Relaxed surfaces of ScTaO4 (P2/c)

Miller indices refer to the conventional cell with roughly a = 4.8 Å, b = 5.7 Å, c = 5.1 Å, beta = 91.4°. A slab's termination, or an adsorbate's site, needn't be the most stable one. Unless it was free, the lattice is the bulk crystal's, which may come from another functional.

A (11-1) slab with OH added as an adsorbate (1 H, 25 O, 6 Sc and 6 Ta atoms, net moment 1 μB), relaxed in r2SCAN with the first 22 atoms held:
38
Lattice="6.9288 0 0 -3.2467 6.7032 0 0 0 23.2572" pbc="T T F"
O 4.778 3.403 6.311
O 0.517 3.264 6.458
O 2.883 1.273 6.571
O 5.821 0.805 7.122
Sc 0.955 1.38 7.161
O -2.108 5.896 7.192
Ta -0.701 4.418 7.283
Ta 4.307 1.979 7.449
Sc 2.871 5.45 7.658
O 0.763 5.498 8.008
O 2.979 3.478 8.343
O -1.165 3.326 8.702
O 1.148 1.499 9.202
O 3.906 1.372 9.354
O 2.981 6.08 9.591
Sc 0.88 6.153 9.998
Ta 2.551 2.784 10.114
O -1.131 5.663 10.295
O 1.131 3.996 10.462
Ta 0.695 0.171 10.643
Sc -0.88 3.505 10.759
O 3.948 3.579 11.167
O -0.658 1.57 11.417
O 2.114 1.431 11.531
O 1.164 6.262 12.143
O 3.879 6.147 12.395
O -0.737 4.172 12.734
Sc 4.101 4.205 13.097
Ta 5.82 0.905 13.325
Sc 2.269 1.657 13.542
O 2.159 3.753 13.492
O 4.364 2.136 13.615
Ta 0.605 5.004 13.905
O -0.513 6.513 14.132
O 0.336 1.634 14.193
O 2.123 6.209 14.499
H 0.084 3.142 15.481
O 0.077 4.112 15.487

A (11-1) slab with OH added as an adsorbate (1 H, 25 O, 6 Sc and 6 Ta atoms, net moment 1 μB), relaxed in r2SCAN with the first 22 atoms held:
38
Lattice="6.9288 0 0 -3.2467 6.7032 0 0 0 23.2572" pbc="T T F"
O 4.778 3.403 6.311
O 0.517 3.264 6.458
O 2.883 1.273 6.571
O 5.821 0.805 7.122
Sc 0.955 1.38 7.161
O -2.108 5.896 7.192
Ta -0.701 4.418 7.283
Ta 4.307 1.979 7.449
Sc 2.871 5.45 7.658
O 0.763 5.498 8.008
O 2.979 3.478 8.343
O -1.165 3.326 8.702
O 1.148 1.499 9.202
O 3.906 1.372 9.354
O 2.981 6.08 9.591
Sc 0.88 6.153 9.998
Ta 2.551 2.784 10.114
O -1.131 5.663 10.295
O 1.131 3.996 10.462
Ta 0.695 0.171 10.643
Sc -0.88 3.505 10.759
O 3.948 3.579 11.167
O -0.696 1.559 11.395
O 2.08 1.459 11.525
O 1.083 6.307 12.21
O 3.897 6.148 12.387
O -0.719 4.147 12.737
Sc 4.157 4.227 13.085
Ta 5.799 0.923 13.306
Sc 2.264 1.703 13.506
O 2.191 3.771 13.466
O 4.368 2.176 13.645
Ta 0.706 5.009 13.774
O -0.513 6.536 14.043
O 0.353 1.649 14.109
O 2.155 6.227 14.51
O 0.133 4.43 15.511
H -0.026 4.98 16.279

A (11-1) slab with OH added as an adsorbate (1 H, 25 O, 6 Sc and 6 Ta atoms, net moment 1 μB), relaxed in r2SCAN with the first 22 atoms held:
38
Lattice="6.9288 0 0 -3.2467 6.7032 0 0 0 23.2572" pbc="T T F"
O 4.778 3.403 6.311
O 0.517 3.264 6.458
O 2.883 1.273 6.571
O 5.821 0.805 7.122
Sc 0.955 1.38 7.161
O -2.108 5.896 7.192
Ta -0.701 4.418 7.283
Ta 4.307 1.979 7.449
Sc 2.871 5.45 7.658
O 0.763 5.498 8.008
O 2.979 3.478 8.343
O -1.165 3.326 8.702
O 1.148 1.499 9.202
O 3.906 1.372 9.354
O 2.981 6.08 9.591
Sc 0.88 6.153 9.998
Ta 2.551 2.784 10.114
O -1.131 5.663 10.295
O 1.131 3.996 10.462
Ta 0.695 0.171 10.643
Sc -0.88 3.505 10.759
O 3.948 3.579 11.167
O -0.699 1.55 11.398
O 2.068 1.471 11.561
O 1.114 6.268 12.171
O -2.978 6.174 12.439
O -0.677 4.224 12.608
Sc 4.23 4.274 13.222
Ta 5.808 0.94 13.292
Sc 2.223 1.809 13.534
O 4.345 2.184 13.584
Ta 0.64 5.198 13.64
O 2.11 3.871 13.652
O 0.314 1.704 14.134
O 2.893 0.049 14.453
O 2.098 6.298 14.539
O -1.213 4.725 14.864
H -1.366 5.229 15.672

A (11-1) slab with OH added as an adsorbate (1 H, 25 O, 6 Sc and 6 Ta atoms, net moment 1 μB), relaxed in r2SCAN with the first 22 atoms held:
38
Lattice="6.9288 0 0 -3.2467 6.7032 0 0 0 23.2572" pbc="T T F"
O 4.778 3.403 6.311
O 0.517 3.264 6.458
O 2.883 1.273 6.571
O 5.821 0.805 7.122
Sc 0.955 1.38 7.161
O -2.108 5.896 7.192
Ta -0.701 4.418 7.283
Ta 4.307 1.979 7.449
Sc 2.871 5.45 7.658
O 0.763 5.498 8.008
O 2.979 3.478 8.343
O -1.165 3.326 8.702
O 1.148 1.499 9.202
O 3.906 1.372 9.354
O 2.981 6.08 9.591
Sc 0.88 6.153 9.998
Ta 2.551 2.784 10.114
O -1.131 5.663 10.295
O 1.131 3.996 10.462
Ta 0.695 0.171 10.643
Sc -0.88 3.505 10.759
O 3.948 3.579 11.167
O -0.664 1.584 11.411
O 2.093 1.451 11.562
O 1.179 6.3 12.074
O 3.928 6.18 12.41
O -0.717 4.163 12.739
Sc 4.138 4.244 13.218
Ta 5.86 0.967 13.297
Ta 0.746 5.184 13.476
Sc 2.289 1.618 13.572
O 4.347 2.127 13.615
O 2.105 3.756 13.578
O 0.367 1.645 14.195
O -0.511 6.402 14.346
O 2.096 6.275 14.477
O -2.085 5.019 15.035
H -2.497 5.811 15.404

A (11-1) slab (24 O, 6 Sc and 6 Ta atoms), relaxed in HSE06+D4 with the first 22 atoms held:
36
Lattice="6.9288 0 0 -3.2467 6.7032 0 0 0 23.2572" pbc="T T F"
O 4.778 3.403 6.311
O 0.517 3.264 6.458
O 2.883 1.273 6.571
O 5.821 0.805 7.122
Sc 0.955 1.38 7.161
O -2.108 5.896 7.192
Ta -0.701 4.418 7.283
Ta 4.307 1.979 7.449
Sc 2.871 5.45 7.658
O 0.763 5.498 8.008
O 2.979 3.478 8.343
O -1.165 3.326 8.702
O 1.148 1.499 9.202
O 3.906 1.372 9.354
O 2.981 6.08 9.591
Sc 0.88 6.153 9.998
Ta 2.551 2.784 10.114
O -1.131 5.663 10.295
O 1.131 3.996 10.462
Ta 0.695 0.171 10.643
Sc -0.88 3.505 10.759
O 3.948 3.579 11.167
O -0.653 1.584 11.395
O 2.095 1.458 11.543
O 1.173 6.336 12.039
O -2.989 6.179 12.4
O -0.765 4.168 12.737
Sc 4.058 4.209 13.077
Ta 5.863 0.978 13.284
O 2.111 3.771 13.544
Ta 0.703 5.246 13.451
Sc 2.292 1.589 13.576
O 4.354 2.154 13.607
O 0.364 1.675 14.151
O -0.512 6.406 14.257
O 2.142 6.26 14.42

A (11-1) slab with OH added as an adsorbate (1 H, 25 O, 6 Sc and 6 Ta atoms, net moment 1 μB), relaxed in HSE06+D4 with the first 22 atoms held:
38
Lattice="6.9288 0 0 -3.2467 6.7032 0 0 0 23.2572" pbc="T T F"
O 4.778 3.403 6.311
O 0.517 3.264 6.458
O 2.883 1.273 6.571
O 5.821 0.805 7.122
Sc 0.955 1.38 7.161
O -2.108 5.896 7.192
Ta -0.701 4.418 7.283
Ta 4.307 1.979 7.449
Sc 2.871 5.45 7.658
O 0.763 5.498 8.008
O 2.979 3.478 8.343
O -1.165 3.326 8.702
O 1.148 1.499 9.202
O 3.906 1.372 9.354
O 2.981 6.08 9.591
Sc 0.88 6.153 9.998
Ta 2.551 2.784 10.114
O -1.131 5.663 10.295
O 1.131 3.996 10.462
Ta 0.695 0.171 10.643
Sc -0.88 3.505 10.759
O 3.948 3.579 11.167
O -0.659 1.583 11.401
O 2.089 1.452 11.55
O 1.18 6.306 12.057
O 3.915 6.179 12.395
O -0.717 4.165 12.717
Sc 4.135 4.244 13.183
Ta 5.857 0.967 13.277
Sc 2.288 1.627 13.549
Ta 0.743 5.191 13.451
O 4.346 2.13 13.586
O 2.105 3.766 13.552
O 0.367 1.64 14.162
O -0.531 6.401 14.29
O 2.085 6.278 14.448
O -2.047 5.02 15.007
H -2.449 5.81 15.386
